Relaxed point defects in MgTeZnSe (P3m1)

Each is one defect in a periodic cell, named by the atoms that it adds and removes. Nearby atoms may have rearranged, and its site needn't be the most stable one. Unless it was free, the lattice is the bulk crystal's, which may come from another functional.

Se in place of one Mg atom (Mg11Se13Te12Zn12, charge -2), loosely relaxed in r2SCAN+rVV10:
48
Lattice="8.5213 0 -6.9454 -4.2607 7.3797 -6.9454 4.2607 7.3797 6.9454" pbc="T T T"
Zn 6.362 8.626 -10.179
Zn 4.312 4.916 -10.116
Zn 2.164 8.649 -10.016
Se 6.381 8.608 -7.708
Se 4.342 4.894 -7.649
Se 2.135 8.596 -7.554
Mg 6.527 6.133 -6.965
Mg -2.115 6.277 -6.979
Mg 2.18 6.103 -6.942
Mg 4.275 9.858 -6.936
Mg 4.534 2.444 -6.794
Se 7.105 1.676 -6.523
Te 8.456 9.938 -4.342
Te -2.117 6.167 -4.155
Te 2.164 6.156 -4.127
Te 6.452 6.195 -4.109
Te 0.006 9.879 -4.12
Te 4.299 9.86 -4.104
Te 4.243 2.468 -3.995
Te 8.498 2.504 -4.043
Te 6.4 13.537 -3.989
Zn 0.005 12.384 -3.26
Zn 4.325 4.953 -3.18
Zn 2.147 8.636 -3.24
Zn 6.469 8.654 -3.156
Zn 4.254 12.314 -3.154
Zn -0.004 4.975 -3.122
Zn 8.587 4.964 -3.125
Zn 2.13 1.253 -3.003
Se 9.917 8.211 -1.474
Se 2.122 8.659 -0.773
Se -0.009 12.431 -0.796
Se 0.031 4.863 -0.748
Se 8.627 4.933 -0.65
Se 4.359 4.974 -0.727
Se 6.432 8.713 -0.7
Se 4.252 12.312 -0.699
Se 2.094 1.321 -0.626
Mg 2.1 6.128 -0.196
Mg -0.04 9.948 -0.174
Mg 4.224 2.471 -0.019
Mg 6.493 6.229 -0.015
Mg 4.268 9.845 0.007
Mg 10.769 6.43 0.146
Te 2.141 6.074 2.59
Te 6.427 6.214 2.819
Te 4.332 9.891 2.791
Zn 2.147 8.625 3.241

Se in place of one Mg atom (Mg11Se13Te12Zn12, charge -4), relaxed in r2SCAN+rVV10:
48
Lattice="8.5213 0 -6.9454 -4.2607 7.3797 -6.9454 4.2607 7.3797 6.9454" pbc="T T T"
Zn 4.293 5.022 -10.186
Zn 6.518 8.497 -9.906
Se 4.157 4.925 -7.756
Se 1.93 8.556 -7.696
Mg 4.242 9.54 -7.575
Se 6.469 8.187 -7.476
Mg -2.144 6.228 -7.011
Mg 2.12 6.217 -6.958
Mg 8.421 9.74 -7.016
Mg -0.108 9.757 -6.904
Mg 6.362 13.372 -6.871
Mg 6.592 5.318 -6.755
Se 6.838 2.726 -6.583
Zn 6.629 1.723 -4.422
Te 4.351 9.91 -4.25
Te -2.063 6.169 -4.189
Te 2.287 6.239 -4.162
Te 8.478 9.945 -4.234
Te 4.083 2.485 -4.084
Te 0.046 9.824 -4.06
Te 6.474 13.763 -4.144
Te 6.509 6.159 -4.005
Te 8.814 2.712 -3.447
Zn 10.63 8.589 -3.375
Zn 4.365 12.356 -3.271
Zn 4.369 4.9 -3.16
Zn 0.117 5.063 -3.219
Zn 2.276 8.729 -3.25
Zn 6.372 8.666 -3.177
Zn 0.025 12.327 -3.248
Zn 2.095 1.296 -2.884
Zn 8.705 5.492 -2.69
Se 9.568 7.684 -1.426
Se 0.341 5.107 -0.891
Se 2.188 8.775 -0.774
Se -0.012 12.245 -0.774
Se 4.252 12.334 -0.769
Se 4.4 4.892 -0.703
Se 6.272 8.673 -0.7
Se 1.921 1.299 -0.511
Se 8.437 4.692 -0.327
Mg 2.334 6.294 -0.187
Mg 8.644 9.769 -0.061
Mg 6.453 6.219 0.08
Mg 4.25 9.943 0.129
Te 2.257 6.14 2.566
Te 6.43 6.25 2.917
Te 4.255 9.9 2.92

Se in place of one Mg atom (Mg11Se13Te12Zn12, charge +1, atomic moments summing to 0.6 μB), relaxed in r2SCAN+rVV10:
48
Lattice="8.5213 0 -6.9454 -4.2607 7.3797 -6.9454 4.2607 7.3797 6.9454" pbc="T T T"
Zn 2.024 8.524 -10.223
Zn 6.504 8.563 -10.172
Zn 4.243 4.895 -10.145
Se 2.169 8.602 -7.773
Se 4.202 4.9 -7.701
Se 6.373 8.613 -7.731
Mg 2.102 6.157 -6.954
Mg 0.081 9.851 -6.963
Mg 6.272 6.172 -6.941
Mg 4.263 9.839 -6.938
Mg 8.502 9.817 -6.939
Te 4.232 2.473 -4.153
Te 6.373 6.158 -4.156
Te 0.027 9.851 -4.168
Te 6.386 13.482 -4.182
Te 8.539 2.452 -4.08
Te -2.148 6.122 -4.128
Te 2.129 6.154 -4.143
Te 4.259 9.833 -4.148
Te 8.512 9.827 -4.136
Zn 2.106 1.217 -3.27
Zn 0.011 4.903 -3.262
Zn 4.261 4.929 -3.212
Zn 8.529 5.024 -3.233
Zn 2.141 8.607 -3.212
Zn 6.386 8.616 -3.205
Zn 10.631 8.622 -3.162
Zn 0.009 12.298 -3.203
Zn 4.259 12.284 -3.211
Se 2.261 1.107 -0.772
Se 4.234 4.912 -0.762
Se 8.48 4.894 -0.792
Se -0.026 5.09 -0.782
Se 2.122 8.641 -0.763
Se 6.357 8.587 -0.756
Se -0.048 12.263 -0.758
Se 4.253 12.291 -0.758
Se 10.597 8.586 -0.745
Mg 6.366 6.138 -0.014
Mg 10.61 6.136 -0.046
Mg 2.171 6.214 0.013
Mg 4.258 9.842 0.004
Mg 8.485 9.819 -0.026
Mg 2.089 13.395 0.032
Se 0.438 2.683 0.232
Te 6.393 6.135 2.804
Te 2.156 6.167 2.808
Te 4.239 9.827 2.827

Se in place of one Mg atom (Mg11Se13Te12Zn12, charge -1, atomic moments summing to 0.6 μB), loosely relaxed in r2SCAN+rVV10:
48
Lattice="8.5213 0 -6.9454 -4.2607 7.3797 -6.9454 4.2607 7.3797 6.9454" pbc="T T T"
Zn 4.306 4.961 -10.167
Zn 6.447 8.59 -10.142
Zn 2.15 8.639 -10.043
Se 4.293 4.955 -7.7
Se 6.391 8.594 -7.684
Se 2.105 8.599 -7.601
Mg 6.503 6.11 -6.966
Mg -2.11 6.282 -6.993
Mg 4.248 2.52 -6.907
Mg 2.138 6.13 -6.93
Mg 4.257 9.814 -6.946
Mg 6.436 13.551 -6.905
Se 7.514 1.903 -6.427
Te -2.089 6.163 -4.165
Te 8.483 9.913 -4.244
Te 4.293 2.47 -4.107
Te 2.159 6.16 -4.127
Te 6.422 6.191 -4.132
Te 0.023 9.873 -4.129
Te 4.285 9.873 -4.135
Te 6.41 13.575 -4.101
Te 8.554 2.509 -3.934
Zn 4.305 4.939 -3.201
Zn 8.556 5.023 -3.159
Zn 2.156 8.635 -3.229
Zn 6.421 8.649 -3.196
Zn 4.281 12.33 -3.2
Zn 0.028 12.352 -3.244
Zn 2.163 1.266 -3.104
Zn 0.02 4.955 -3.123
Se 10.069 8.31 -1.146
Se 2.114 8.633 -0.769
Se 0.027 12.36 -0.784
Se 2.111 1.32 -0.714
Se 0.039 4.871 -0.739
Se 8.543 4.889 -0.701
Se 4.32 4.953 -0.749
Se 6.336 8.67 -0.743
Se 4.252 12.323 -0.745
Mg 2.109 6.13 -0.124
Mg -0.021 9.89 -0.093
Mg 4.215 2.478 -0.011
Mg 6.437 6.203 -0.01
Mg 4.216 9.872 0.007
Te 2.157 6.127 2.689
Te 6.426 6.202 2.804
Te 4.306 9.881 2.8
Zn 2.137 8.634 3.436

Se in place of one Mg atom (Mg11Se13Te12Zn12, charge -3, atomic moments summing to 0.6 μB), relaxed in r2SCAN+rVV10:
48
Lattice="8.5213 0 -6.9454 -4.2607 7.3797 -6.9454 4.2607 7.3797 6.9454" pbc="T T T"
Zn 4.315 4.956 -10.127
Zn 2.21 8.701 -10.096
Zn 6.351 8.671 -10.14
Se 4.352 4.861 -7.66
Se 6.388 8.552 -7.672
Se 2.145 8.556 -7.599
Mg 2.184 6.072 -6.954
Mg -2.142 6.304 -6.983
Mg 4.644 2.347 -6.89
Mg 6.539 6.081 -6.924
Mg 4.271 9.767 -6.88
Se 7.132 1.667 -6.628
Te 8.458 10.001 -4.384
Te -2.102 6.211 -4.15
Te 4.256 2.482 -4.056
Te 2.178 6.159 -4.127
Te 6.502 6.192 -4.073
Te 4.342 9.833 -4.065
Te 0.034 9.885 -4.108
Te 8.557 2.585 -4.046
Te 6.412 13.573 -4.022
Zn 10.59 8.598 -3.55
Zn 0.057 12.411 -3.288
Zn 4.358 4.946 -3.202
Zn 2.174 8.65 -3.232
Zn 4.297 12.306 -3.162
Zn -0.005 4.978 -3.126
Zn 6.581 8.646 -3.062
Zn 2.163 1.281 -3.012
Zn 8.671 5.007 -3.004
Se 9.36 7.903 -1.657
Se 0.063 4.876 -0.753
Se 2.065 8.663 -0.769
Se -0.035 12.472 -0.827
Se 4.394 4.974 -0.745
Se 4.225 12.322 -0.69
Se 2.144 1.348 -0.63
Se 6.299 8.766 -0.619
Se 8.615 4.826 -0.541
Mg 2.136 6.129 -0.209
Mg -0.087 9.987 -0.2
Mg 4.279 2.474 -0.011
Mg 6.535 6.263 -0.041
Mg 10.726 6.569 0.05
Mg 4.156 9.872 0.09
Te 2.194 6.07 2.555
Te 6.479 6.235 2.811
Te 4.265 9.863 2.88

Se in place of one Zn atom (Mg12Se13Te12Zn11, charge +2), loosely relaxed in r2SCAN+rVV10:
48
Lattice="8.5213 0 -6.9454 -4.2607 7.3797 -6.9454 4.2607 7.3797 6.9454" pbc="T T T"
Se 6.46 8.642 -10.219
Zn 4.167 4.924 -10.094
Zn 2.087 8.53 -10.107
Se 4.242 4.913 -7.676
Se 2.127 8.582 -7.68
Se 6.391 8.607 -7.49
Mg 2.109 6.126 -6.945
Mg 6.376 6.077 -6.912
Mg 4.199 9.873 -6.928
Te 8.416 2.505 -4.211
Te -2.145 6.041 -4.204
Te 0.133 9.91 -4.214
Te 6.365 13.515 -4.155
Te 4.309 2.472 -4.141
Te 2.135 6.13 -4.147
Te 6.385 6.155 -4.127
Te 4.266 9.837 -4.14
Te 8.557 9.877 -4.13
Zn 2.149 1.238 -3.238
Zn 0.065 4.886 -3.187
Zn 4.268 4.92 -3.19
Zn 8.531 4.988 -3.185
Zn 2.221 8.532 -3.172
Zn 6.416 8.623 -3.198
Zn 10.659 8.608 -3.192
Zn 4.259 12.287 -3.192
Zn -0.02 12.417 -3.182
Se 2.119 1.227 -0.773
Se -0.009 4.926 -0.752
Se 8.505 4.917 -0.755
Se 6.384 8.608 -0.757
Se -0.028 12.298 -0.753
Se 4.254 4.93 -0.745
Se 2.125 8.6 -0.75
Se 10.623 8.598 -0.748
Se 4.255 12.278 -0.747
Mg 4.249 2.462 -0.159
Mg -0.02 2.45 -0.148
Mg 2.126 13.524 -0.145
Mg 2.125 6.146 -0.013
Mg 10.627 6.149 -0.015
Mg 6.383 6.159 -0.02
Mg 4.26 9.823 -0.012
Mg 8.502 9.828 -0.012
Mg 0.06 9.871 0.03
Te 6.402 6.141 2.798
Te 2.117 6.163 2.788
Te 4.256 9.829 2.799

Te in place of one Mg atom (Mg11Se12Te13Zn12, charge +2), loosely relaxed in r2SCAN+rVV10:
48
Lattice="8.5213 0 -6.9454 -4.2607 7.3797 -6.9454 4.2607 7.3797 6.9454" pbc="T T T"
Zn 2.029 8.532 -10.187
Zn 4.259 4.896 -10.14
Se 2.155 8.598 -7.753
Se 6.365 8.653 -7.752
Se 4.247 4.918 -7.698
Mg 2.129 6.153 -6.946
Mg 6.285 6.233 -6.935
Mg 4.246 9.827 -6.912
Mg 8.505 9.831 -6.941
Mg 0.117 9.888 -6.923
Mg 6.349 13.376 -6.926
Te 6.374 6.182 -4.161
Te 0.05 9.859 -4.151
Te 6.402 13.495 -4.152
Te 4.259 2.499 -4.133
Te 8.538 2.46 -4.087
Te -2.143 6.126 -4.129
Te 2.161 6.174 -4.141
Te 4.264 9.849 -4.131
Te 8.501 9.835 -4.133
Zn 2.145 1.21 -3.306
Zn 0.038 4.947 -3.3
Zn 10.631 8.615 -3.285
Zn 4.276 4.952 -3.197
Zn 8.51 5.062 -3.239
Zn -1.982 8.554 -3.237
Zn 2.162 8.615 -3.193
Zn 6.378 8.626 -3.194
Zn 0.041 12.297 -3.189
Zn 4.274 12.292 -3.192
Se 2.291 1.124 -0.781
Se 4.258 4.92 -0.755
Se 8.469 4.869 -0.807
Se 0.006 5.125 -0.793
Se 10.459 8.488 -0.78
Se 2.115 8.635 -0.746
Se 6.35 8.581 -0.747
Se -0.009 12.282 -0.748
Se 4.288 12.284 -0.744
Te -0.003 2.449 -0.026
Mg 6.382 6.138 0.002
Mg 2.23 6.228 0.038
Mg 4.251 9.837 0.002
Mg 8.389 9.881 0.03
Mg 2.14 13.386 0.039
Te 2.172 6.141 2.821
Te 6.412 6.131 2.811
Te 4.263 9.844 2.85

Te in place of one Mg atom (Mg11Se12Te13Zn12, charge +1, atomic moments summing to 0.6 μB), loosely relaxed in r2SCAN+rVV10:
48
Lattice="8.5213 0 -6.9454 -4.2607 7.3797 -6.9454 4.2607 7.3797 6.9454" pbc="T T T"
Zn 2.003 8.52 -10.189
Zn 6.495 8.561 -10.155
Zn 4.238 4.902 -10.148
Se 4.197 4.9 -7.704
Se 2.19 8.599 -7.75
Se 6.372 8.639 -7.718
Mg 2.095 6.153 -6.96
Mg 0.102 9.833 -6.956
Mg 6.217 6.22 -6.912
Mg 8.507 9.82 -6.927
Mg 4.269 9.858 -6.933
Te 4.248 2.482 -4.175
Te -2.169 6.134 -4.154
Te 2.129 6.173 -4.155
Te 0.016 9.845 -4.165
Te 6.375 13.486 -4.168
Te 6.363 6.153 -4.135
Te 4.259 9.824 -4.149
Te 8.512 9.827 -4.126
Te 8.506 2.443 -3.99
Zn 2.149 1.188 -3.314
Zn -0.003 4.942 -3.303
Zn 4.237 4.924 -3.212
Zn 8.524 5.025 -3.213
Zn 2.137 8.619 -3.205
Zn 6.382 8.617 -3.198
Zn 10.634 8.62 -3.163
Zn -0.006 12.297 -3.21
Zn 4.256 12.268 -3.212
Se 2.409 0.977 -0.844
Se 4.199 4.894 -0.762
Se 8.476 4.91 -0.775
Se -0.08 5.259 -0.835
Se 2.137 8.667 -0.755
Se 4.278 12.246 -0.76
Se -0.059 12.258 -0.764
Se 6.362 8.571 -0.748
Se 10.598 8.58 -0.737
Mg 6.342 6.119 -0.025
Mg 10.61 6.131 -0.024
Mg 2.158 6.243 0.01
Mg 4.28 9.821 0.041
Mg 8.482 9.821 -0.035
Mg 2.109 13.328 0.015
Te 0.495 2.72 0.152
Te 6.387 6.104 2.782
Te 2.141 6.169 2.803
Te 4.256 9.83 2.865

Mg in place of one Se atom (Mg13Se11Te12Zn12, charge +4), relaxed in r2SCAN+rVV10:
48
Lattice="8.5213 0 -6.9454 -4.2607 7.3797 -6.9454 4.2607 7.3797 6.9454" pbc="T T T"
Zn 2.141 8.534 -10.153
Zn 4.212 4.96 -10.083
Mg 6.478 8.639 -9.656
Se 2.158 8.533 -7.685
Se 4.19 4.93 -7.646
Mg 4.189 2.469 -6.885
Mg 2.081 6.112 -6.817
Mg 6.355 13.533 -6.819
Mg 3.654 10.175 -6.553
Mg 6.34 5.46 -6.545
Zn -2.117 8.625 -5.338
Te 4.349 2.531 -4.059
Te 2.187 6.136 -4.051
Te -2.115 6.2 -4.051
Te 0.018 9.837 -4.127
Te 6.365 13.49 -4.059
Te 8.594 2.459 -4.027
Te 6.4 6.172 -3.956
Te 4.284 9.851 -3.965
Te 8.547 9.855 -3.935
Zn 0.095 4.921 -3.192
Zn 2.178 8.552 -3.158
Zn -0.034 12.371 -3.211
Zn 8.576 5 -3.133
Zn 6.416 8.629 -3.081
Zn 4.274 4.952 -3.028
Zn 10.668 8.603 -3.011
Zn 4.286 12.307 -3.029
Se 2.086 1.201 -0.787
Se 8.526 4.932 -0.697
Se -0.007 4.968 -0.725
Se 2.083 8.554 -0.718
Se 6.362 8.602 -0.651
Se -0.105 12.255 -0.742
Se 4.259 4.928 -0.598
Se 10.605 8.611 -0.581
Se 4.226 12.25 -0.598
Mg 4.301 2.447 -0.258
Mg 2.064 13.447 -0.166
Mg -0.062 2.502 -0.145
Mg 2.121 6.137 0.123
Mg 6.402 6.174 0.067
Mg 4.23 9.769 0.061
Mg 0.582 10.16 0.417
Te 6.426 6.092 2.886
Te 2.128 6.213 2.893
Te 4.201 9.85 2.886
Zn 6.427 8.63 3.344

Mg in place of one Se atom (Mg13Se11Te12Zn12, charge -2), loosely relaxed in r2SCAN+rVV10:
48
Lattice="8.5213 0 -6.9454 -4.2607 7.3797 -6.9454 4.2607 7.3797 6.9454" pbc="T T T"
Zn 4.28 4.846 -10.318
Zn 2.163 8.672 -10.159
Zn 6.669 8.408 -8.445
Se 4.085 4.683 -7.834
Se 1.961 8.667 -7.714
Mg 6.269 6 -7.589
Mg 4.323 9.791 -7.529
Mg 2.225 6.235 -6.968
Mg -2.051 6.18 -6.803
Mg 8.536 2.342 -6.729
Mg 6.277 8.532 -6.034
Te 6.392 6.162 -4.286
Te 8.493 9.756 -4.324
Te 4.281 9.895 -4.179
Te 6.407 13.564 -4.182
Te 4.263 2.507 -4.136
Te 2.093 6.206 -4.145
Te -0.053 9.846 -4.078
Te -2.11 6.201 -4.019
Te 8.71 2.358 -3.89
Zn 8.51 4.899 -3.285
Zn 4.244 5.011 -3.266
Zn 0.076 12.312 -3.284
Zn -0.012 4.87 -3.198
Zn 10.64 8.604 -3.245
Zn 2.143 8.713 -3.24
Zn 4.319 12.313 -3.183
Zn 2.156 1.249 -3.15
Zn 6.368 8.618 -3.127
Se 4.158 4.979 -0.794
Se 8.415 5.025 -0.819
Se 10.662 8.584 -0.757
Se 2.236 8.673 -0.772
Se 0.085 12.512 -0.809
Se 2.14 1.235 -0.697
Se 0.03 4.708 -0.733
Se 6.362 8.57 -0.721
Se 4.314 12.373 -0.724
Mg -0.044 9.959 -0.599
Mg 10.616 6.09 -0.057
Mg 1.989 6.225 -0.059
Mg 6.294 6.126 0.005
Mg 8.517 9.72 0.017
Mg 4.295 9.917 -0.016
Mg 4.204 2.557 0.101
Te 2.145 6.148 2.762
Te 6.464 6.199 2.8
Te 4.286 9.805 2.797

Mg in place of one Se atom (Mg13Se11Te12Zn12, charge -4), loosely relaxed in r2SCAN+rVV10:
48
Lattice="8.5213 0 -6.9454 -4.2607 7.3797 -6.9454 4.2607 7.3797 6.9454" pbc="T T T"
Zn 2.184 8.655 -10.276
Zn 4.354 5.011 -10.093
Zn 6.759 8.062 -8.503
Se 2.14 8.635 -7.799
Mg 4.687 9.475 -7.772
Se 4.083 4.817 -7.635
Mg 6.382 13.295 -6.999
Mg 6.162 6.149 -6.92
Mg 2.109 6.245 -6.893
Mg 6.888 8.874 -6.025
Te 4.413 9.845 -4.317
Te 0.095 9.89 -4.294
Te 4.283 2.51 -4.209
Te -2.14 6.26 -4.166
Te 6.433 13.514 -4.183
Te 8.677 2.369 -4.097
Te 2.054 6.161 -4.092
Te 6.338 6.098 -4
Te 8.591 9.872 -3.863
Zn 2.258 8.715 -3.35
Zn 2.192 1.227 -3.268
Zn 8.566 4.857 -3.295
Zn 4.313 12.226 -3.262
Zn 10.699 8.483 -3.155
Zn -0.155 4.939 -3.15
Zn 4.191 4.924 -3.074
Zn 6.389 8.611 -3.053
Mg -0.098 9.981 -1.294
Se 0.062 12.544 -1.088
Se 2.276 8.835 -0.909
Se 2.216 1.171 -0.811
Se 8.505 4.77 -0.82
Se 4.313 12.324 -0.787
Se -0.217 4.667 -0.728
Se 4.02 4.973 -0.688
Se 10.685 8.434 -0.684
Se 6.369 8.5 -0.633
Mg 6.306 5.942 -0.205
Mg 4.314 2.548 -0.111
Mg 0.512 7.115 -0.106
Mg 8.55 9.733 -0.122
Mg 4.325 9.896 0.036
Mg 2.16 13.467 0.023
Mg 0.062 2.3 0.078
Te 2.03 6.207 2.537
Te 6.528 6.186 2.639
Te 4.269 9.825 2.835
Zn 4.277 5.043 3.339

Mg in place of one Se atom (Mg13Se11Te12Zn12, charge -1, atomic moments summing to 0.3 μB), loosely relaxed in r2SCAN+rVV10:
48
Lattice="8.5213 0 -6.9454 -4.2607 7.3797 -6.9454 4.2607 7.3797 6.9454" pbc="T T T"
Zn 2.156 8.65 -10.089
Zn 6.435 8.422 -8.594
Se 4.13 4.744 -7.824
Mg 6.376 5.972 -7.646
Se 2.083 8.686 -7.627
Mg 4.355 10.02 -7.486
Mg 2.191 6.201 -6.972
Mg -2.024 6.153 -6.818
Mg -0.019 9.887 -6.764
Mg 8.585 2.327 -6.708
Mg 6.345 8.559 -6.031
Te 6.363 6.149 -4.338
Te 8.499 9.747 -4.332
Te 4.262 9.846 -4.26
Te 6.4 13.571 -4.179
Te 4.282 2.463 -4.128
Te 2.096 6.15 -4.149
Te -2.115 6.154 -4.031
Te -0.125 9.78 -3.923
Te 8.713 2.339 -3.811
Zn 8.509 12.221 -3.364
Zn 4.24 4.947 -3.258
Zn 8.509 4.927 -3.322
Zn 2.134 8.646 -3.252
Zn 0.047 12.31 -3.256
Zn -0.01 4.837 -3.201
Zn 10.651 8.588 -3.238
Zn 4.319 12.283 -3.248
Zn 2.165 1.224 -3.145
Zn 6.373 8.601 -3.147
Se 8.422 5.169 -0.859
Se 4.206 4.923 -0.78
Se 2.138 8.672 -0.779
Se 10.68 8.658 -0.756
Se 4.311 12.333 -0.782
Se 0.067 12.55 -0.791
Se 2.187 1.217 -0.684
Se 0.09 4.708 -0.724
Se 6.332 8.623 -0.744
Mg -0.116 10.026 -0.621
Mg 2.067 6.203 -0.067
Mg 6.274 6.184 0.009
Mg 10.624 6.184 -0.044
Mg 8.508 9.761 0.016
Mg 4.231 9.901 -0.005
Te 2.147 6.145 2.747
Te 6.441 6.159 2.795
Te 4.29 9.78 2.796

Mg in place of one Se atom (Mg13Se11Te12Zn12, charge -3, atomic moments summing to 0.4 μB), loosely relaxed in r2SCAN+rVV10:
48
Lattice="8.5213 0 -6.9454 -4.2607 7.3797 -6.9454 4.2607 7.3797 6.9454" pbc="T T T"
Zn 4.336 4.984 -10.159
Zn 2.161 8.653 -10.244
Zn 6.718 8.022 -8.367
Mg 4.612 9.546 -7.878
Se 2.122 8.632 -7.769
Se 4.036 4.722 -7.711
Mg 6.182 5.93 -7.044
Mg 6.361 13.373 -7.025
Mg 2.116 6.216 -6.928
Mg -2.085 6.111 -6.835
Mg 6.737 8.782 -5.999
Te 4.416 9.871 -4.328
Te 4.274 2.524 -4.163
Te 0.051 9.896 -4.215
Te 6.429 13.538 -4.205
Te 8.645 2.397 -4.065
Te 2.077 6.167 -4.127
Te 6.347 6.156 -4.123
Te 8.593 9.886 -4.083
Te -2.107 6.314 -4.033
Zn 2.25 8.71 -3.382
Zn 8.555 4.914 -3.333
Zn 4.318 12.269 -3.264
Zn 2.182 1.231 -3.226
Zn -0.099 4.906 -3.162
Zn 10.669 8.519 -3.207
Zn 4.22 4.97 -3.1
Zn 6.433 8.666 -3.08
Mg -0.07 9.964 -1.202
Se 0.063 12.53 -0.992
Se 8.5 4.821 -0.857
Se 2.296 8.809 -0.931
Se 2.221 1.168 -0.772
Se 4.291 12.319 -0.789
Se -0.12 4.628 -0.732
Se 4.075 4.983 -0.711
Se 6.391 8.492 -0.681
Se 10.665 8.49 -0.737
Mg 4.305 2.563 -0.062
Mg 6.321 5.96 -0.144
Mg 0.596 7.055 -0.082
Mg 8.534 9.698 -0.015
Mg 4.345 9.884 0.013
Mg 0.062 2.263 0.1
Te 2.057 6.213 2.535
Te 6.504 6.194 2.678
Te 4.277 9.818 2.815
Zn 4.281 5.044 3.44

Mg in place of one Te atom (Mg13Se12Te11Zn12, charge +4), relaxed in r2SCAN+rVV10:
48
Lattice="8.5213 0 -6.9454 -4.2607 7.3797 -6.9454 4.2607 7.3797 6.9454" pbc="T T T"
Mg 4.248 7.401 -13.008
Zn 4.309 4.893 -10.056
Zn 1.6 8.379 -9.922
Se 4.324 4.908 -7.651
Se 2 8.558 -7.604
Se 6.408 8.68 -7.644
Mg 4.182 9.733 -6.959
Mg 4.292 2.465 -6.881
Mg 2.231 6.118 -6.858
Mg 6.359 6.218 -6.9
Mg -0.083 9.873 -6.821
Mg 8.547 9.885 -6.812
Te -2.202 6.236 -4.253
Te 4.322 9.855 -4.168
Te 6.516 13.606 -4.216
Te 4.222 2.577 -4.073
Te 6.287 6.194 -4.126
Te 2.175 6.256 -4.092
Te 8.532 9.843 -4.026
Te 0.075 9.963 -4.044
Zn 4.292 12.257 -3.254
Zn 2.148 1.265 -3.176
Zn 0.06 5.111 -3.231
Zn 10.634 8.573 -3.189
Zn 8.443 5.438 -3.078
Zn 6.392 8.633 -3.122
Zn 2.208 8.7 -3.135
Zn 0.037 12.383 -3.062
Zn 4.222 4.998 -3.04
Zn -1.602 8.396 -2.988
Mg -0.033 2.643 -1.214
Se 8.278 4.784 -0.79
Se -0.041 5.087 -0.776
Se 4.498 12.195 -0.819
Se 6.47 8.557 -0.677
Se 2.138 8.699 -0.686
Se 1.999 1.187 -0.584
Se 4.166 4.919 -0.63
Se 10.75 8.521 -0.59
Se -0.008 12.433 -0.582
Mg 2.42 13.381 -0.225
Mg 10.355 5.957 -0.136
Mg 2.098 6.242 0.017
Mg 4.341 9.771 -0.027
Mg 6.273 6.141 0.105
Te 2.159 6.125 2.859
Te 6.425 6.193 2.922
Te 4.245 9.924 2.886

Mg in place of one Te atom (Mg13Se12Te11Zn12, charge -2), loosely relaxed in r2SCAN+rVV10:
48
Lattice="8.5213 0 -6.9454 -4.2607 7.3797 -6.9454 4.2607 7.3797 6.9454" pbc="T T T"
Zn 4.2 4.891 -10.247
Zn 5.588 8.271 -9.927
Zn 3.381 9.404 -9.871
Se 4.25 4.895 -7.748
Se 2.18 8.722 -7.661
Se 6.364 8.53 -7.512
Mg 2.154 6.231 -7.075
Mg 8.498 9.795 -6.953
Mg 4.295 2.46 -6.903
Mg 6.374 6.064 -6.881
Mg -0.039 9.818 -6.916
Mg 4.28 9.873 -6.78
Mg 6.412 13.561 -6.81
Mg 9.532 3.036 -4.567
Te -2.169 6.066 -4.264
Te 2.104 6.157 -4.246
Te 4.547 2.424 -4.15
Te 6.294 6.196 -4.078
Te -0.27 9.732 -4.08
Te 8.501 9.792 -4.147
Te 4.168 9.895 -3.994
Te 6.451 13.748 -4.039
Zn 2.332 1.24 -3.41
Zn -0.029 4.881 -3.415
Zn 4.171 4.845 -3.278
Zn 10.644 8.506 -3.253
Zn -0.106 12.245 -3.256
Zn 4.339 12.42 -3.258
Zn 1.983 8.584 -3.203
Zn 6.342 8.637 -3.185
Zn 7.956 4.482 -2.944
Se 2.192 1.187 -0.964
Se -0.084 4.941 -0.97
Se 4.182 4.902 -0.77
Se 10.666 8.587 -0.808
Se -0.049 12.259 -0.771
Se 4.261 12.316 -0.765
Se 2.096 8.533 -0.731
Se 6.398 8.609 -0.721
Se 8.511 4.979 -0.53
Mg 0.064 2.467 -0.155
Mg 4.234 9.834 -0.065
Mg 2.092 13.54 -0.115
Mg 2.012 6.034 0.036
Mg 6.314 6.134 0.01
Te 4.295 9.728 2.736
Te 6.327 6.095 2.793
Te 1.899 5.977 2.855

Mg in place of one Te atom (Mg13Se12Te11Zn12, charge -4), loosely relaxed in r2SCAN+rVV10:
48
Lattice="8.5213 0 -6.9454 -4.2607 7.3797 -6.9454 4.2607 7.3797 6.9454" pbc="T T T"
Mg 4.286 8.166 -11.485
Zn 4.299 4.898 -10.227
Zn 5.865 9.578 -9.895
Se 4.271 4.929 -7.719
Se 6.369 8.619 -7.517
Se 2.056 8.695 -7.517
Mg 2.132 6.205 -7.022
Mg 4.281 2.458 -6.947
Mg 6.417 6.146 -6.853
Mg -2.214 6.237 -6.912
Mg 4.24 9.917 -6.874
Mg 8.497 9.864 -6.935
Mg 8.487 2.574 -6.808
Mg 6.354 13.572 -6.832
Zn 8.49 3.435 -4.291
Te 4.287 2.428 -4.16
Te 2.203 6.176 -4.201
Te 6.573 5.974 -4.081
Te -2.085 6.179 -4.143
Te 8.549 9.804 -4.139
Te -0.032 9.793 -4.041
Te 4.307 9.79 -4.048
Te 6.373 13.56 -4.016
Zn 2.169 1.238 -3.289
Zn 0.057 4.918 -3.341
Zn 4.332 4.91 -3.302
Zn 6.431 8.436 -3.262
Zn 10.682 8.474 -3.294
Zn -0.079 12.31 -3.278
Zn 2.131 8.627 -3.225
Zn 4.267 12.256 -3.185
Zn 6.874 2.103 -2.985
Se 0.004 4.987 -0.891
Se 2.109 1.291 -0.834
Se 4.252 4.937 -0.779
Se 10.642 8.627 -0.833
Se -0.036 12.326 -0.761
Se 8.564 4.938 -0.669
Se 2.115 8.602 -0.741
Se 6.398 8.589 -0.748
Se 4.21 12.323 -0.694
Mg 6.452 6.092 0.001
Mg 4.262 9.831 -0.028
Mg 4.176 2.502 0.116
Mg 2.116 6.128 0.067
Te 1.99 6.04 2.814
Te 6.377 6.111 2.819
Te 4.256 9.804 2.758
